Relaxed surfaces of Cs2GaAlSe4 (C2/c)

Miller indices refer to the conventional cell with roughly a = 11.1 Å, b = 11.1 Å, c = 16.9 Å, beta = 99.5°. A slab's termination, or an adsorbate's site, needn't be the most stable one. Unless it was free, the lattice is the bulk crystal's, which may come from another functional.

A (001) slab (4 Al, 8 Cs, 4 Ga and 16 Se atoms), relaxed in r2SCAN:
32
Lattice="7.8627 0 0 0.001 7.8627 0 0 0 30.3171" pbc="T T F"
Se 2.953 5.881 8.148
Se 2.944 1.973 8.231
Cs 6.901 5.892 8.635
Cs 6.844 1.962 8.661
Al 2.954 3.964 9.617
Ga 2.955 7.82 9.62
Se 0.951 0.04 10.979
Se 4.952 0.015 10.991
Se 0.972 3.882 10.969
Se 4.929 3.909 10.981
Ga 1.015 5.891 12.281
Al 4.881 5.891 12.3
Cs 2.949 1.95 13.423
Cs 6.886 1.98 13.464
Se 6.868 5.894 13.707
Se 2.957 5.892 13.773
Se 4.906 1.971 16.544
Se 0.995 1.968 16.61
Cs 0.977 5.882 16.853
Cs 4.915 5.913 16.894
Al 2.983 1.972 18.017
Ga 6.849 1.972 18.036
Se 2.935 3.954 19.336
Se 6.892 3.981 19.348
Se 2.912 7.848 19.326
Se 6.913 7.823 19.339
Ga 4.908 0.043 20.697
Al 4.909 3.898 20.7
Cs 0.963 1.971 21.682
Cs 1.019 5.901 21.657
Se 4.92 5.889 22.086
Se 4.911 1.982 22.169

A (110) slab (8 Al, 16 Cs, 8 Ga and 32 Se atoms), relaxed in r2SCAN:
64
Lattice="7.8627 0 0 -1.9546 16.8248 0 0 0 31.1082" pbc="T T F"
Se 1.931 13.29 8.194
Se 5.952 13.295 8.168
Cs 5.868 2.396 8.715
Se 1.968 2.309 8.82
Ga 3.944 14.178 8.908
Cs 1.974 7.344 9.685
Cs 5.914 7.482 9.892
Se 0.02 10.41 10.02
Se 3.916 10.353 10.042
Al 1.984 11.822 10.087
Ga 5.887 11.825 10.086
Cs 0.006 15.774 10.116
Se 3.951 15.909 10.533
Al 1.982 3.295 10.89
Se -0.011 4.688 11.037
Se 3.964 4.705 11.067
Se 1.936 12.988 12.172
Se 5.943 12.984 12.197
Al 3.939 14.257 12.349
Se 1.977 1.706 12.748
Cs 5.918 2.026 12.783
Ga 0.029 5.748 13.196
Al 3.908 5.768 13.205
Se 1.98 7.243 13.373
Se 5.889 7.183 13.448
Cs 0.006 10.346 13.862
Cs 3.934 10.357 13.9
Cs 0.028 15.258 14.306
Se 3.947 15.479 14.424
Ga 1.976 2.956 14.812
Se 3.987 4.256 15.036
Se -0.04 4.245 15.056
Se 1.921 12.569 16.072
Se 5.948 12.58 16.052
Ga 3.932 13.869 16.296
Se 1.961 1.346 16.684
Cs 5.88 1.567 16.802
Cs 1.974 6.468 17.208
Cs 5.902 6.479 17.246
Se 0.019 9.642 17.66
Se 3.929 9.582 17.735
Al 2 11.057 17.903
Ga 5.879 11.077 17.913
Cs -0.01 14.799 18.325
Se 3.931 15.119 18.361
Al 1.969 2.567 18.759
Se -0.035 3.84 18.911
Se 3.972 3.837 18.936
Se 1.944 12.12 20.041
Se 5.919 12.137 20.071
Al 3.926 13.529 20.218
Se 1.957 0.916 20.575
Cs 5.902 1.051 20.992
Ga 0.021 5 21.023
Al 3.924 5.003 21.021
Se 5.888 6.414 21.089
Se 1.992 6.471 21.066
Cs -0.006 9.343 21.217
Cs 3.934 9.48 21.423
Ga 1.964 2.647 22.2
Se 3.94 14.516 22.288
Cs 0.04 14.429 22.394
Se -0.044 3.529 22.94
Se 3.977 3.535 22.914

A (10-1) slab (12 Al, 24 Cs, 12 Ga and 48 Se atoms), relaxed in r2SCAN:
96
Lattice="11.1188 0 0 0 18.6837 0 0 0 31.3796" pbc="T T F"
Se 9.346 4.611 8.134
Se 7.332 13.953 8.134
Cs 6.8 2.446 9.278
Ga 8.289 6.284 9.304
Cs 9.878 11.788 9.278
Ga 8.389 15.626 9.304
Cs 3.166 8.338 9.539
Cs 2.394 17.68 9.539
Se 9.191 8.419 9.551
Se 7.487 17.761 9.551
Se 0.885 2.193 9.713
Se 4.674 11.535 9.713
Al 10.633 3.984 10.136
Al 6.045 13.326 10.136
Se 6.291 5.928 10.514
Se 10.387 15.269 10.514
Se 0.817 5.897 10.798
Se 4.743 15.239 10.798
Al 10.524 7.683 11.441
Al 6.154 17.025 11.441
Cs 3.488 3.666 11.762
Cs 2.071 13.008 11.762
Se 4.879 0.304 12.031
Se 9.044 3.451 11.966
Se 0.68 9.645 12.031
Se 7.634 12.793 11.966
Cs 10.426 0.042 12.055
Cs 6.253 9.384 12.055
Ga 7.675 5.359 12.518
Ga 9.003 14.701 12.518
Se 3.51 7.168 13.112
Se 2.049 16.51 13.112
Se 9.042 7.19 13.25
Se 7.636 16.532 13.25
Ga 2.146 8.982 13.898
Ga 3.414 18.323 13.898
Se 6.199 4.736 14.347
Cs 0.726 4.952 14.32
Se 10.479 14.077 14.347
Cs 4.833 14.294 14.32
Se 2.074 1.581 14.508
Se 3.486 10.923 14.508
Cs 7.677 1.29 14.606
Cs 9.001 10.632 14.606
Al 4.838 6.642 15.017
Al 0.722 15.984 15.017
Se 0.655 8.401 15.69
Se 6.291 8.401 15.69
Se 4.904 17.743 15.69
Se 10.387 17.743 15.69
Al 0.722 0.818 16.363
Al 4.838 10.16 16.363
Cs 9.001 6.17 16.774
Cs 7.677 15.512 16.774
Se 3.486 5.879 16.871
Se 2.074 15.221 16.871
Se 10.479 2.725 17.032
Se 6.199 12.066 17.032
Cs 4.833 2.508 17.059
Cs 0.726 11.85 17.059
Ga 2.146 7.82 17.482
Ga 3.414 17.162 17.482
Se 7.636 0.27 18.13
Se 9.042 9.612 18.13
Se 2.049 0.292 18.268
Se 3.51 9.634 18.268
Ga 9.003 2.101 18.862
Ga 7.675 11.443 18.862
Se 0.68 7.157 19.349
Cs 6.253 7.418 19.325
Se 4.879 16.498 19.349
Cs 10.426 16.76 19.325
Se 7.634 4.009 19.413
Se 9.044 13.351 19.413
Cs 2.071 3.794 19.618
Cs 3.488 13.136 19.618
Al 10.524 9.119 19.939
Al 6.154 18.46 19.939
Se 4.743 1.563 20.582
Se 0.817 10.905 20.582
Se 10.387 1.533 20.865
Se 6.291 10.874 20.865
Al 6.045 3.476 21.243
Al 10.633 12.818 21.243
Se 4.674 5.267 21.667
Se 0.885 14.609 21.667
Se 9.191 8.383 21.829
Cs 3.166 8.464 21.841
Se 7.487 17.725 21.829
Cs 2.394 17.806 21.841
Ga 8.389 1.176 22.076
Cs 9.878 5.014 22.102
Ga 8.289 10.518 22.076
Cs 6.8 14.356 22.102
Se 7.332 2.849 23.246
Se 9.346 12.191 23.246

A (11-1) slab (8 Al, 16 Cs, 8 Ga and 32 Se atoms), relaxed in r2SCAN with the first 26 atoms held:
64
Lattice="7.8627 0 0 -1.9536 17.7246 0 0 0 31.2267" pbc="T T F"
Ga 1.977 4.997 12.414
Al 3.934 16.653 12.474
Cs 1.971 9.2 13.037
Se 1.949 15.432 12.966
Se 5.927 15.452 12.986
Cs 5.909 9.229 13.058
Se 5.897 0.917 13.879
Cs 1.981 0.691 13.976
Cs 5.883 4.551 14.685
Se 1.967 4.324 14.782
Cs 0.002 13.738 15.603
Cs 3.94 13.766 15.624
Se -0.016 7.515 15.676
Se 3.962 7.535 15.695
Ga 5.887 0.245 16.247
Al 1.977 6.313 16.187
Se 1.982 10.829 16.64
Se 1.924 16.715 16.632
Se 5.95 16.719 16.607
Se 5.893 10.766 16.669
Ga 0.039 9.42 17.134
Al 3.906 9.437 17.128
Se 5.892 2.299 17.581
Cs 1.952 1.98 17.683
Cs 5.913 5.882 18.391
Se 1.974 5.564 18.493
Se -0.038 4.975 8.187
Se 3.964 5.017 8.207
Cs -0.011 10.979 8.313
Al 1.965 4.33 9.096
Se 1.912 14.062 9.204
Se 5.97 14.072 9.172
Se 5.899 8.247 9.39
Se 1.976 8.292 9.378
Ga 3.941 15.15 9.423
Ga 0.017 6.88 9.705
Al 3.923 6.907 9.693
Cs 0.003 17.06 10.035
Se 3.942 17.379 10.159
Cs 5.901 3.257 10.704
Se 1.972 2.945 11.016
Al 1.994 13.5 11.565
Ga 5.878 13.513 11.566
Se -0.057 6.183 12.035
Se 3.998 6.202 12.002
Se 0.014 12.184 12.005
Se 3.928 12.158 12.085
Al 1.982 16.21 18.971
Ga 5.902 16.23 18.969
Se 0.025 14.813 19.4
Se -0.024 8.888 19.483
Se 3.978 8.901 19.457
Se 3.923 14.805 19.511
Al 5.883 1.69 19.913
Ga 1.982 7.543 19.963
Cs 5.92 11.864 19.998
Cs 1.969 11.747 20.107
Se 0.037 0.412 20.402
Se 3.875 0.393 20.378
Se 5.903 3.505 21.347
Cs 1.977 3.555 21.531
Cs 5.882 6.926 22.183
Se 1.97 7.085 22.239
Cs 3.926 16.687 22.712
